Relaxed point defects in OsSrCa6Zn8C16O48 (R-3)

Each is one defect in a periodic cell, named by the atoms that it adds and removes. Nearby atoms may have rearranged, and its site needn't be the most stable one. Unless it was free, the lattice is the bulk crystal's, which may come from another functional.

One interstitial Zn atom (C16Ca6O48OsSrZn9, charge +2), loosely relaxed in r2SCAN:
81
Lattice="-4.8047 -8.322 0 -9.6094 0 0 -4.8047 -2.774 -10.6128" pbc="T T T"
O -18.01 -9.819 -9.466
O -6.643 -2.563 -9.494
O -8.92 -6.67 -9.364
O -13.715 -4.487 -9.411
O -11.431 -8.616 -9.268
C -16.711 -9.838 -9.222
C -12.037 -9.769 -9.234
Zn -9.592 -8.415 -9.172
O -10.88 -5.577 -9.239
C -9.605 -5.556 -9.245
C -14.467 -5.538 -9.2
O -6.132 -5.462 -9.205
O -8.941 -4.465 -9.177
O -11.323 -2.644 -9.157
O -16.1 -8.728 -9.094
O -13.879 -6.682 -9.069
O -13.289 -9.742 -8.965
Zn -12.06 -4.205 -8.073
Zn -7.271 -4.257 -8.018
Zn -14.319 -8.299 -7.841
O -10.432 -10.06 -6.972
O -5.589 -3.951 -6.896
C -4.936 -2.852 -6.923
O -13.27 -2.829 -6.859
O -7.743 -5.926 -6.776
O -12.506 -5.741 -6.757
O -7.665 -8.161 -6.655
O -15.392 -6.998 -6.667
C -7.06 -7 -6.71
C -11.936 -6.892 -6.679
O -10.57 -3.645 -6.718
C -9.635 -2.763 -6.696
O -12.603 -7.974 -6.598
O -10.627 -6.924 -6.639
O -8.393 -3.136 -6.637
O -14.74 -9.841 -6.547
Zn -9.521 -8.464 -6.452
Ca -14.311 -5.429 -5.221
Sr -9.508 -5.246 -5.152
Ca -11.913 -1.658 -5.225
Ca -7.355 -1.535 -5.172
O -9.278 -9.192 -4.53
C -9.801 -8.159 -3.911
O -3.532 -3.728 -3.946
O -6.135 -3.189 -3.933
O -6.188 -8.274 -3.82
O -11.079 -8.166 -3.768
O -11.628 -5.371 -3.78
O -6.663 -5.369 -3.839
C -11.923 -4.13 -3.793
C -7.018 -4.129 -3.781
O -10.975 -3.241 -3.806
C -14.509 -8.282 -3.745
O -13.841 -7.187 -3.735
O -8.25 -3.802 -3.701
O -9.08 -1.09 -3.713
O -9.078 -7.159 -3.593
Zn -7.21 -6.992 -2.621
Zn -12.138 -6.958 -2.535
Zn -9.528 -2.637 -2.483
Zn -4.787 -2.861 -2.448
O -7.795 -8.653 -1.531
O -3.031 -2.556 -1.466
O -5.846 -1.359 -1.461
O -13.193 -5.609 -1.394
C -4.865 -5.612 -1.37
O -5.51 -4.49 -1.413
O -7.804 -2.406 -1.445
C -2.378 -1.438 -1.399
C -7.136 -1.325 -1.359
C -9.574 -5.581 -1.3
O -9.839 -4.314 -1.299
O -5.534 -6.714 -1.221
O -10.53 -6.431 -1.215
O -8.343 -5.961 -1.216
O -10.707 -1.496 -1.171
O -12.549 -8.518 -1.143
Ca -11.799 -4.267 -0.066
Ca -7.43 -4.136 -0.054
Ca -9.504 -8.222 -0.031
Os -9.593 -0.058 -0.027

One interstitial C atom (C17Ca6O48OsSrZn8, charge +4), loosely relaxed in r2SCAN:
81
Lattice="-4.8047 -8.322 0 -9.6094 0 0 -4.8047 -2.774 -10.6128" pbc="T T T"
Ca -12.193 -7.01 -10.589
O -6.601 -2.706 -9.76
C -9.192 -9.83 -9.686
O -13.973 -4.326 -9.518
C -11.528 -9.788 -9.405
C -16.427 -9.639 -9.258
O -12.568 -9.174 -9.252
O -10.321 -9.097 -9.295
O -15.659 -8.658 -9.31
C -14.618 -5.476 -9.26
O -11.412 -2.526 -9.289
O -8.18 -9.173 -9.182
C -9.726 -5.495 -9.16
O -11.023 -5.417 -9.198
O -6.269 -5.449 -9.177
O -8.996 -4.429 -9.211
O -9.162 -6.656 -9.116
O -13.896 -6.5 -9.087
Zn -12.036 -4.165 -7.955
Zn -7.374 -4.261 -7.886
Zn -14.386 -8.042 -7.715
Zn -9.54 -8.016 -7.506
O -13.2 -2.789 -7.026
O -5.606 -3.76 -6.891
O -10.424 -3.618 -6.86
O -8.355 -2.764 -6.933
C -4.878 -2.701 -6.92
C -9.641 -2.605 -6.909
O -10.223 -9.85 -6.809
O -14.948 -9.743 -6.836
O -7.782 -7.997 -6.692
O -12.69 -7.911 -6.721
C -7.166 -6.862 -6.669
C -12.043 -6.803 -6.713
O -10.76 -6.822 -6.668
O -7.833 -5.768 -6.668
O -12.649 -5.666 -6.718
O -15.497 -6.838 -6.636
Ca -12.038 -1.522 -5.331
Ca -7.245 -1.429 -5.282
Ca -4.809 -5.387 -5.197
Sr -9.699 -5.231 -5.163
O -4.339 -1.107 -4.002
C -14.471 -8.359 -3.859
C -9.716 -8.278 -3.895
O -6.144 -8.302 -3.947
O -11.007 -8.22 -3.874
O -9.019 -7.207 -3.86
O -3.709 -3.819 -3.897
O -11.175 -3.186 -3.91
O -6.381 -3.153 -3.856
O -13.773 -7.274 -3.846
O -11.698 -5.341 -3.778
C -12.072 -4.121 -3.814
O -9.065 -1.184 -3.809
O -6.623 -5.373 -3.744
C -7.134 -4.19 -3.687
O -8.394 -4.049 -3.559
Zn -7.314 -7.027 -2.829
Zn -12.08 -6.985 -2.71
Zn -4.842 -2.586 -2.713
Zn -9.626 -2.801 -2.612
O -7.771 -8.633 -1.614
O -3.176 -2.518 -1.501
C -2.442 -1.463 -1.519
O -5.461 -7.044 -1.441
O -10.523 -6.644 -1.419
O -13.207 -5.785 -1.415
C -4.859 -5.788 -1.386
C -9.697 -5.651 -1.383
O -10.751 -1.604 -1.372
O -6.011 -1.383 -1.399
O -8.428 -5.911 -1.289
O -5.586 -4.785 -1.281
O -10.126 -4.436 -1.316
O -7.969 -2.483 -1.333
C -7.275 -1.43 -1.309
O -12.7 -8.566 -1.097
Os -9.665 -0.138 -0.204
Ca -9.43 -8.204 -0.091
Ca -2.505 -4.189 -0.035

One interstitial C atom (C17Ca6O48OsSrZn8, charge +3, atomic moments summing to 1 μB), loosely relaxed in r2SCAN:
81
Lattice="-4.8047 -8.322 0 -9.6094 0 0 -4.8047 -2.774 -10.6128" pbc="T T T"
Ca -12.176 -6.993 -10.604
C -9.224 -9.847 -9.681
O -6.653 -2.675 -9.728
O -13.869 -4.395 -9.549
C -11.558 -9.759 -9.39
O -10.349 -9.074 -9.288
O -15.687 -8.674 -9.298
C -14.57 -5.483 -9.264
O -11.438 -2.537 -9.307
C -16.47 -9.649 -9.249
O -8.2 -9.189 -9.151
O -12.593 -9.127 -9.224
C -9.696 -5.5 -9.165
O -10.99 -5.433 -9.209
O -6.23 -5.435 -9.206
O -8.974 -4.429 -9.221
O -9.12 -6.654 -9.11
O -13.899 -6.552 -9.071
Zn -12.053 -4.175 -8.007
Zn -7.345 -4.258 -7.911
Zn -14.389 -8.064 -7.723
Zn -9.522 -8.031 -7.534
O -13.188 -2.805 -7.014
O -5.596 -3.768 -6.885
O -10.419 -3.65 -6.878
O -8.357 -2.774 -6.921
C -4.864 -2.712 -6.913
C -9.646 -2.628 -6.906
O -10.204 -9.859 -6.797
O -14.966 -9.769 -6.833
O -12.709 -7.914 -6.678
O -10.761 -6.853 -6.694
C -12.045 -6.817 -6.713
O -7.825 -5.759 -6.672
O -12.632 -5.67 -6.726
O -7.794 -7.989 -6.648
C -7.166 -6.859 -6.65
O -15.497 -6.85 -6.619
Ca -12.07 -1.537 -5.297
Ca -7.226 -1.43 -5.276
Ca -4.78 -5.395 -5.193
Sr -9.724 -5.278 -5.157
O -3.685 -3.756 -3.965
O -4.37 -1.119 -3.956
C -14.479 -8.371 -3.863
C -9.72 -8.277 -3.863
O -6.155 -8.322 -3.923
O -11.01 -8.18 -3.88
O -11.13 -3.22 -3.937
O -6.371 -3.17 -3.887
O -13.788 -7.285 -3.848
O -8.996 -7.22 -3.817
O -11.749 -5.35 -3.777
O -6.632 -5.388 -3.789
C -12.065 -4.116 -3.841
O -9.072 -1.197 -3.847
C -7.132 -4.202 -3.726
O -8.392 -4.051 -3.597
Zn -7.279 -7.021 -2.774
Zn -12.128 -6.998 -2.652
Zn -4.863 -2.647 -2.652
Zn -9.593 -2.792 -2.607
O -7.775 -8.657 -1.589
O -3.149 -2.549 -1.51
C -2.432 -1.482 -1.517
O -5.581 -6.89 -1.388
O -10.535 -6.619 -1.402
O -13.24 -5.761 -1.374
C -4.901 -5.718 -1.394
C -9.699 -5.636 -1.377
O -5.546 -4.631 -1.375
O -7.927 -2.479 -1.373
O -10.74 -1.604 -1.39
O -5.99 -1.362 -1.396
O -8.435 -5.906 -1.277
O -10.117 -4.417 -1.327
C -7.265 -1.399 -1.334
O -12.714 -8.563 -1.195
Os -9.69 -0.125 -0.177
Ca -9.427 -8.183 -0.077
Ca -2.482 -4.203 -0.028

O in place of one Ca atom (C16Ca5O49OsSrZn8, charge -2), loosely relaxed in r2SCAN:
80
Lattice="-4.8047 -8.322 0 -9.6094 0 0 -4.8047 -2.774 -10.6128" pbc="T T T"
O -8.603 -9.674 -9.526
C -16.956 -9.526 -9.381
O -11.151 -8.691 -9.393
O -9.222 -6.723 -9.386
O -13.69 -4.49 -9.421
O -6.518 -2.608 -9.361
O -16.38 -8.413 -9.302
O -10.904 -5.272 -9.278
O -16.234 -10.637 -9.244
C -14.373 -5.588 -9.224
C -9.625 -5.484 -9.232
O -6.039 -5.543 -9.161
O -13.746 -6.717 -9.121
O -8.792 -4.546 -9.137
O -14.827 -10.334 -9.008
C -11.768 -9.758 -9.002
O -12.743 -9.676 -8.207
Zn -14.47 -8.536 -8.137
Zn -9.665 -8.264 -8.06
Zn -12.041 -4.092 -8.113
Zn -7.17 -4.141 -8.072
O -13.175 -2.779 -6.952
O -10.26 -9.93 -6.853
O -7.998 -8.125 -6.861
C -7.185 -7.109 -6.875
O -10.808 -6.97 -6.932
O -7.638 -5.919 -6.872
C -4.85 -2.747 -6.89
O -15.522 -7.32 -6.8
O -12.525 -5.541 -6.767
O -5.527 -3.848 -6.825
C -12.062 -6.753 -6.706
O -10.607 -3.6 -6.684
O -8.404 -3.345 -6.46
C -9.59 -2.825 -6.543
O -14.563 -9.898 -6.272
O -12.861 -7.669 -6.337
Ca -12.192 -9.71 -5.431
Ca -14.417 -5.71 -5.354
Sr -9.558 -5.5 -5.352
Ca -11.965 -1.473 -5.33
O -4.305 -1.22 -4.061
C -9.618 -8.355 -3.984
O -10.897 -8.195 -4.032
O -3.714 -4.015 -4.03
O -6.49 -3.142 -4.006
O -8.829 -7.339 -3.95
O -11.557 -5.37 -3.882
O -6.718 -5.374 -3.945
C -12.05 -4.188 -3.887
O -6.082 -8.258 -3.849
C -7.23 -4.18 -3.849
O -11.264 -3.154 -3.834
C -14.412 -8.344 -3.701
O -13.706 -7.264 -3.693
O -8.495 -4.059 -3.672
O -9.025 -1.169 -3.638
Zn -4.865 -2.726 -2.737
Zn -7.253 -6.925 -2.581
Zn -11.977 -7.037 -2.55
Zn -9.639 -2.781 -2.476
O -6.005 -1.449 -1.656
O -10.295 -6.632 -1.588
O -5.389 -4.493 -1.581
O -3.181 -2.401 -1.598
O -7.783 -8.507 -1.53
C -2.472 -1.32 -1.451
O -13.098 -5.646 -1.419
C -9.609 -5.589 -1.435
C -4.769 -5.624 -1.441
C -7.247 -1.407 -1.432
O -12.648 -8.576 -1.254
O -5.479 -6.705 -1.298
O -8.313 -5.649 -1.349
O -10.168 -4.409 -1.311
O -7.956 -2.491 -1.348
O -10.797 -1.525 -1.173
Ca -2.476 -3.944 -0.117
Os -9.645 -0.063 -0.067
Ca -7.105 -4.158 -0.023

O in place of one Ca atom (C16Ca5O49OsSrZn8, charge -4), loosely relaxed in r2SCAN:
80
Lattice="-4.8047 -8.322 0 -9.6094 0 0 -4.8047 -2.774 -10.6128" pbc="T T T"
Ca -9.715 -2.928 -10.552
Ca -16.706 -7.035 -10.529
Ca -12.113 -6.768 -10.371
O -10.468 -5.195 -10.077
O -13.804 -4.604 -9.638
O -14.269 -6.786 -9.452
O -6.637 -2.581 -9.45
C -14.651 -5.542 -9.406
C -9.424 -5.449 -9.4
O -8.608 -9.754 -9.303
O -13.298 -9.677 -9.262
C -12.007 -9.743 -9.326
O -11.301 -8.674 -9.291
O -9.005 -6.663 -9.203
O -6.291 -5.325 -9.231
C -16.919 -9.88 -9.149
O -16.23 -8.789 -9.068
O -11.557 -2.696 -9.126
O -8.751 -4.42 -9.005
O -11.938 -6.212 -8.164
Zn -9.667 -8.338 -8.019
Zn -14.462 -8.274 -7.944
Zn -7.182 -4.187 -7.769
Zn -12.154 -4.425 -7.425
O -5.362 -3.974 -7.009
O -15.641 -7.045 -6.852
C -11.998 -6.86 -6.921
O -10.176 -10.069 -6.788
O -12.938 -7.879 -6.848
C -4.766 -2.875 -6.841
O -14.977 -9.904 -6.674
C -7.277 -6.922 -6.73
O -10.258 -3.801 -6.724
O -13.072 -2.863 -6.708
O -8.279 -2.763 -6.708
C -9.571 -2.723 -6.718
O -8.05 -7.981 -6.641
O -10.752 -7.491 -6.644
O -7.834 -5.76 -6.641
O -12.204 -5.867 -5.987
Ca -11.951 -9.373 -5.448
Ca -7.226 -9.63 -5.257
Sr -9.887 -5.722 -5.233
O -6.572 -3.062 -4.011
C -7.277 -4.147 -3.86
O -8.573 -4.042 -3.887
O -9.034 -1.11 -3.873
O -4.383 -1.143 -3.929
C -9.626 -8.268 -3.756
O -10.896 -8.015 -3.802
O -11.325 -3.006 -3.824
C -14.419 -8.271 -3.704
O -6.108 -8.226 -3.747
O -6.716 -5.273 -3.711
O -3.738 -3.954 -3.684
O -8.812 -7.284 -3.643
C -12.092 -4.059 -3.627
O -13.746 -7.221 -3.536
O -11.503 -5.176 -3.428
Zn -5.015 -2.845 -2.697
Zn -9.606 -2.74 -2.705
Zn -12.103 -6.858 -2.496
Zn -7.121 -6.87 -2.534
O -6.007 -1.331 -1.73
O -7.927 -2.445 -1.518
C -7.271 -1.348 -1.491
O -7.81 -8.543 -1.373
O -5.487 -4.445 -1.377
O -10.114 -4.319 -1.409
O -8.316 -5.623 -1.299
C -4.866 -5.559 -1.268
C -9.589 -5.494 -1.335
O -3.117 -2.441 -1.29
O -10.725 -1.443 -1.261
C -2.419 -1.362 -1.317
O -12.64 -8.535 -1.187
O -10.37 -6.526 -1.216
O -13.193 -5.61 -1.228
O -5.55 -6.661 -1.147
Os -0.06 -0.05 -0.009

O in place of one Zn atom (C16Ca6O49OsSrZn7, charge -2, atomic moments summing to 1.8 μB), loosely relaxed in r2SCAN:
80
Lattice="-4.8047 -8.322 0 -9.6094 0 0 -4.8047 -2.774 -10.6128" pbc="T T T"
Os -14.358 -2.83 -10.482
C -11.925 -9.708 -9.266
O -8.445 -9.684 -9.284
O -13.212 -9.617 -9.322
O -10.796 -5.454 -9.304
O -6.556 -2.565 -9.343
O -11.335 -2.521 -9.257
C -16.743 -9.712 -9.246
O -11.219 -8.652 -9.168
O -16.102 -8.605 -9.204
O -9.01 -6.82 -9.208
C -9.525 -5.639 -9.206
O -8.718 -4.627 -9.201
O -13.614 -4.394 -9.175
C -14.318 -5.494 -9.027
O -5.977 -5.456 -9.002
O -13.682 -6.599 -8.926
Zn -9.531 -8.389 -7.963
Zn -14.399 -8.328 -7.991
Zn -11.943 -4.115 -7.961
Zn -7.149 -4.212 -7.893
O -10.159 -3.838 -7.107
O -8.221 -2.767 -6.991
C -9.513 -2.743 -6.999
O -14.931 -9.941 -6.861
O -10.725 -7.103 -6.867
O -10.204 -9.968 -6.816
O -15.51 -7.069 -6.788
C -7.188 -6.992 -6.775
O -13.105 -2.815 -6.82
C -4.775 -2.772 -6.778
O -7.895 -8.068 -6.736
C -11.988 -6.95 -6.725
O -7.749 -5.833 -6.74
O -5.469 -3.867 -6.671
O -12.779 -7.964 -6.643
O -12.448 -5.739 -6.572
Ca -4.884 -5.637 -5.21
Sr -9.783 -5.458 -5.243
Ca -7.262 -1.494 -5.238
Ca -11.841 -1.398 -5.145
O -11.401 -3.616 -4.777
O -8.351 -3.735 -4.364
O -13.987 -9.293 -4.124
O -6.014 -7.791 -4.134
O -4.432 -1.213 -4.114
C -9.691 -8.349 -3.997
O -10.973 -8.128 -3.966
O -8.89 -7.335 -3.982
C -12.056 -4.322 -3.956
C -7.193 -4.043 -3.981
C -14.373 -8.12 -3.918
O -6.764 -5.262 -3.881
O -3.729 -4.162 -3.796
O -6.35 -3.073 -3.792
O -13.587 -7.131 -3.607
O -11.433 -5.287 -3.365
O -2.042 -1.812 -2.903
Zn -7.262 -6.959 -2.791
Zn -4.871 -2.97 -2.555
Zn -11.965 -6.986 -2.41
C -2.759 -1.422 -1.979
O -7.762 -8.507 -1.652
O -5.999 -1.359 -1.557
O -8.22 -5.775 -1.513
O -10.223 -6.773 -1.358
C -9.497 -5.705 -1.254
O -5.418 -4.59 -1.316
O -3.493 -2.298 -1.278
C -7.258 -1.411 -1.292
C -4.739 -5.676 -1.164
O -7.896 -2.474 -1.218
O -12.659 -8.549 -1.087
O -13.076 -5.66 -1.138
O -5.423 -6.786 -1.024
O -9.935 -4.602 -0.83
O -10.393 -1.378 -0.697
Ca -2.301 -3.885 -0.05
Ca -4.643 -0.233 -0.062
Ca -7.341 -4.255 -0.013

O in place of one Zn atom (C16Ca6O49OsSrZn7, charge -4), loosely relaxed in r2SCAN:
80
Lattice="-4.8047 -8.322 0 -9.6094 0 0 -4.8047 -2.774 -10.6128" pbc="T T T"
O -9.641 -5.533 -10.592
O -8.514 -9.63 -9.453
O -13.701 -4.455 -9.46
O -6.634 -2.549 -9.456
C -16.829 -9.695 -9.324
C -12.023 -9.713 -9.321
O -11.338 -8.623 -9.318
C -14.414 -5.536 -9.315
O -6.09 -5.489 -9.316
O -11.412 -2.507 -9.327
O -13.307 -9.696 -9.213
O -16.182 -8.587 -9.214
O -13.782 -6.654 -9.196
C -9.62 -5.542 -9.226
O -8.909 -6.678 -8.801
O -10.947 -5.595 -8.765
O -8.99 -4.365 -8.793
Zn -14.431 -8.301 -8.07
Zn -9.66 -8.28 -8.071
Zn -11.942 -4.118 -8.078
Zn -7.237 -4.221 -8.045
O -10.217 -9.972 -7.084
O -5.481 -3.875 -7.084
O -13.13 -2.822 -7.083
C -4.806 -2.782 -7.116
O -15.026 -9.786 -6.752
O -12.834 -8.099 -6.752
O -15.413 -7.021 -6.754
C -9.707 -2.643 -6.656
O -10.782 -7.33 -6.593
C -12.053 -7.082 -6.639
C -7.082 -6.892 -6.647
O -7.545 -5.684 -6.581
O -10.535 -3.634 -6.596
O -7.866 -7.901 -6.533
O -12.49 -5.886 -6.484
O -8.444 -2.836 -6.538
Sr -9.663 -5.541 -5.35
Ca -4.858 -5.363 -5.256
Ca -2.532 -1.522 -5.269
Ca -7.015 -1.409 -5.268
O -9.466 -9.354 -4.423
O -13.004 -3.744 -4.421
O -6.389 -3.501 -4.435
C -9.798 -8.216 -3.967
C -7.194 -4.366 -3.972
C -11.857 -4.022 -3.952
C -14.415 -8.322 -3.864
O -6.097 -8.347 -3.875
O -11.071 -7.929 -3.923
O -13.792 -7.188 -3.86
O -6.78 -5.602 -3.91
O -10.972 -3.063 -3.912
O -8.937 -1.105 -3.867
O -8.946 -7.301 -3.675
O -8.417 -4.102 -3.681
O -11.495 -5.213 -3.643
Zn -7.247 -6.962 -2.518
Zn -12.039 -6.883 -2.508
Zn -9.558 -2.791 -2.52
O -5.551 -4.657 -1.753
O -2.811 -2.462 -1.764
O -6.078 -1.183 -1.794
C -4.892 -5.687 -1.498
C -2.245 -1.378 -1.511
C -7.294 -1.242 -1.517
O -7.716 -8.585 -1.446
O -13.204 -5.666 -1.422
O -7.922 -2.378 -1.44
O -12.754 -8.448 -1.28
O -5.529 -6.816 -1.284
O -10.33 -6.617 -1.254
C -9.615 -5.541 -1.263
O -10.189 -4.382 -1.25
O -10.559 -1.373 -1.289
O -8.327 -5.622 -1.25
Ca -2.738 -4.025 -0.053
Ca -4.752 -0.339 -0.062
Ca -6.951 -3.932 -0.042
Os -0.006 -0.005 -0.013

O in place of one Zn atom (C16Ca6O49OsSrZn7, charge -3, atomic moments summing to 1 μB), loosely relaxed in r2SCAN:
80
Lattice="-4.8047 -8.322 0 -9.6094 0 0 -4.8047 -2.774 -10.6128" pbc="T T T"
Os -4.893 -2.86 -10.548
O -8.523 -9.745 -9.364
C -16.817 -9.777 -9.305
O -13.242 -9.647 -9.306
O -10.842 -5.501 -9.261
O -13.709 -4.448 -9.262
O -11.399 -2.582 -9.343
O -6.578 -2.574 -9.272
C -11.958 -9.719 -9.233
O -16.185 -8.667 -9.221
O -11.259 -8.658 -9.152
O -9.031 -6.824 -9.146
C -9.566 -5.651 -9.149
C -14.38 -5.551 -9.066
O -8.788 -4.625 -9.125
O -13.731 -6.658 -9.004
O -6.036 -5.533 -8.947
Zn -14.438 -8.358 -8.04
Zn -9.535 -8.42 -7.968
Zn -11.992 -4.132 -8.043
Zn -7.166 -4.213 -7.896
O -10.225 -3.847 -7.105
C -9.565 -2.76 -7.002
O -14.972 -9.952 -6.904
O -8.271 -2.803 -6.949
O -10.191 -9.969 -6.807
O -15.492 -7.11 -6.795
O -10.711 -7.1 -6.826
C -7.168 -7.018 -6.762
O -13.112 -2.849 -6.85
C -4.775 -2.783 -6.781
O -7.89 -8.082 -6.732
O -12.755 -7.997 -6.679
C -11.985 -6.968 -6.735
O -7.705 -5.846 -6.695
O -12.482 -5.765 -6.626
O -5.5 -3.858 -6.649
Ca -4.865 -5.633 -5.218
Sr -9.707 -5.418 -5.231
Ca -7.225 -1.519 -5.221
Ca -11.77 -1.382 -5.034
O -11.327 -3.593 -4.735
O -8.232 -3.702 -4.322
O -14.002 -9.279 -4.243
O -5.97 -7.713 -4.182
O -4.361 -1.207 -4.112
C -9.638 -8.343 -3.995
O -10.92 -8.153 -3.961
C -14.344 -8.096 -4.003
O -8.843 -7.329 -3.986
C -12.008 -4.336 -3.967
C -7.077 -4.002 -3.905
O -6.67 -5.226 -3.798
O -3.678 -4.154 -3.814
O -13.511 -7.148 -3.7
O -6.245 -3.029 -3.707
O -11.413 -5.345 -3.43
O -1.924 -1.696 -2.846
Zn -7.201 -6.943 -2.723
Zn -4.614 -2.765 -2.595
Zn -11.975 -7.009 -2.392
C -2.304 -1.319 -1.671
O -8.279 -5.694 -1.551
O -7.614 -8.368 -1.522
O -6.105 -1.31 -1.497
O -10.22 -6.803 -1.385
C -9.554 -5.691 -1.289
O -5.331 -4.489 -1.287
C -7.365 -1.412 -1.295
O -12.846 -8.576 -1.18
O -13.059 -5.674 -1.181
C -4.728 -5.625 -1.192
O -7.979 -2.491 -1.21
O -3.402 -2.203 -1.182
O -5.464 -6.701 -1.097
O -10.067 -4.616 -0.889
O -1.23 -1.512 -0.696
Ca -7.292 -4.257 -0.052
Ca -2.376 -3.867 -0.053
Ca -4.567 -0.282 -0.148

O in place of one Os atom (C16Ca6O49SrZn8, charge -2), loosely relaxed in r2SCAN:
80
Lattice="-4.8047 -8.322 0 -9.6094 0 0 -4.8047 -2.774 -10.6128" pbc="T T T"
Ca -14.628 -11.042 -10.54
Ca -16.668 -7.013 -10.534
O -13.329 -9.615 -9.258
O -14.001 -6.79 -9.316
C -12.027 -9.676 -9.158
O -16.116 -8.788 -9.217
O -11.365 -8.561 -9.235
C -14.437 -5.557 -9.17
C -9.565 -5.555 -9.15
O -10.854 -5.497 -9.151
O -6.109 -5.37 -9.238
O -8.88 -4.468 -9.206
C -16.911 -9.82 -9.078
O -8.97 -6.702 -9.133
O -11.545 -2.663 -9.074
O -8.547 -9.684 -9.004
O -13.637 -4.598 -9.036
O -6.625 -2.45 -9.006
Zn -9.676 -8.384 -8.092
Zn -14.446 -8.4 -8.043
Zn -7.152 -4.08 -8.036
Zn -12.032 -4.237 -7.91
O -15.52 -7.048 -6.914
O -15.005 -9.97 -6.77
O -12.834 -8.064 -6.767
O -10.788 -7.189 -6.828
C -12.062 -7.032 -6.784
C -7.181 -6.869 -6.813
O -7.652 -5.672 -6.812
O -12.56 -5.851 -6.672
O -10.329 -3.876 -6.718
O -8.335 -2.871 -6.692
C -9.618 -2.804 -6.743
C -4.756 -2.792 -6.657
O -10.029 -9.909 -6.604
O -7.986 -7.861 -6.624
O -5.55 -3.801 -6.644
O -13.09 -2.971 -6.628
Ca -11.95 -9.681 -5.313
Ca -7.206 -9.681 -5.341
Sr -9.549 -5.759 -5.256
Ca -4.876 -5.643 -5.302
O -5.952 -8.036 -4.251
C -14.327 -8.294 -4.001
O -10.688 -8.137 -3.971
O -6.708 -5.275 -3.962
O -9.08 -1.186 -3.985
O -13.489 -7.308 -3.95
C -7.224 -4.115 -3.883
O -3.74 -4.083 -3.894
O -8.508 -3.985 -3.887
O -11.337 -3.097 -3.891
O -6.489 -3.047 -3.858
O -11.493 -5.314 -3.784
C -12.064 -4.16 -3.838
O -4.165 -1.253 -3.766
C -9.445 -8.371 -3.75
O -8.631 -7.383 -3.609
Zn -9.558 -2.729 -2.711
Zn -4.866 -2.799 -2.631
Zn -12.08 -6.85 -2.529
Zn -7.002 -7.223 -2.388
O -5.565 -8.545 -1.625
O -10.929 -1.558 -1.583
O -5.49 -6.354 -1.545
C -9.529 -5.5 -1.463
O -10.054 -4.314 -1.462
O -7.992 -2.32 -1.455
C -7.196 -1.295 -1.454
O -12.421 -8.428 -1.433
O -10.314 -6.523 -1.415
O -8.258 -5.651 -1.435
O -13.081 -5.468 -1.403
C -4.765 -5.354 -1.423
O -5.911 -1.515 -1.391
C -2.628 -1.508 -1.355
O -5.314 -4.184 -1.277
O -3.196 -2.635 -1.317
O -3.194 -0.394 -1.224
Ca -7.263 -4.046 -0.033

O in place of one C atom (C15Ca6O49OsSrZn8, charge +2, atomic moments summing to 1.8 μB), loosely relaxed in r2SCAN:
80
Lattice="-4.8047 -8.322 0 -9.6094 0 0 -4.8047 -2.774 -10.6128" pbc="T T T"
Ca -7.263 -6.857 -10.574
Os -4.846 -2.783 -10.611
O -13.792 -4.409 -9.453
O -8.594 -9.84 -9.446
O -6.565 -2.597 -9.389
C -16.863 -9.846 -9.32
O -16.263 -8.729 -9.26
O -8.834 -4.544 -9.265
O -13.208 -9.68 -9.151
C -11.931 -9.722 -9.244
O -11.213 -8.674 -9.243
O -13.822 -6.635 -9.204
C -9.615 -5.573 -9.183
C -14.467 -5.532 -9.244
O -10.895 -5.426 -9.24
O -11.467 -2.641 -9.241
O -9.094 -6.753 -9.136
O -6.119 -5.489 -9.125
Zn -14.396 -8.306 -7.979
Zn -12.04 -4.186 -7.992
Zn -7.217 -4.184 -7.954
Zn -9.646 -8.302 -7.905
O -10.391 -3.753 -6.894
O -13.142 -2.826 -6.886
C -4.82 -2.763 -6.852
O -14.88 -9.876 -6.754
O -10.214 -9.935 -6.82
O -7.958 -8.019 -6.765
O -10.774 -7.02 -6.812
C -7.181 -6.984 -6.781
C -12.049 -6.907 -6.801
O -7.675 -5.8 -6.77
O -12.592 -5.728 -6.783
O -5.52 -3.843 -6.814
C -9.601 -2.749 -6.833
O -12.787 -7.958 -6.738
O -15.511 -7.141 -6.722
O -8.323 -2.948 -6.748
Ca -4.814 -5.541 -5.293
Sr -9.61 -5.44 -5.31
Ca -11.985 -1.418 -5.349
Ca -7.259 -1.392 -5.321
O -3.664 -3.88 -3.991
O -4.27 -1.116 -3.956
C -9.635 -8.281 -3.869
O -10.923 -8.186 -3.912
C -12.011 -4.103 -3.878
O -11.177 -3.11 -3.9
O -6.403 -3.1 -3.906
C -14.428 -8.337 -3.751
O -6.107 -8.261 -3.786
O -13.714 -7.265 -3.787
O -8.914 -7.228 -3.795
O -11.567 -5.306 -3.839
C -7.144 -4.144 -3.762
O -6.599 -5.321 -3.734
O -8.417 -4.025 -3.724
O -9.045 -1.169 -3.733
Zn -11.991 -6.948 -2.709
Zn -7.257 -6.948 -2.693
Zn -4.791 -2.607 -2.749
Zn -9.599 -2.806 -2.599
O -4.641 -5.261 -1.926
O -13.05 -5.606 -1.451
O -3.013 -2.423 -1.527
O -6.028 -1.351 -1.462
O -7.735 -8.528 -1.409
O -10.399 -6.609 -1.413
O -8.349 -5.718 -1.362
C -9.636 -5.565 -1.41
O -10.16 -4.387 -1.372
O -7.97 -2.45 -1.357
O -5.102 -4.108 -1.343
C -7.301 -1.37 -1.333
C -2.37 -1.342 -1.336
O -12.704 -8.521 -1.139
O -5.57 -7.219 -1.099
O -10.684 -1.473 -1.037
Ca -9.59 -8.312 -0.004
Ca -7.156 -4.195 -0.025
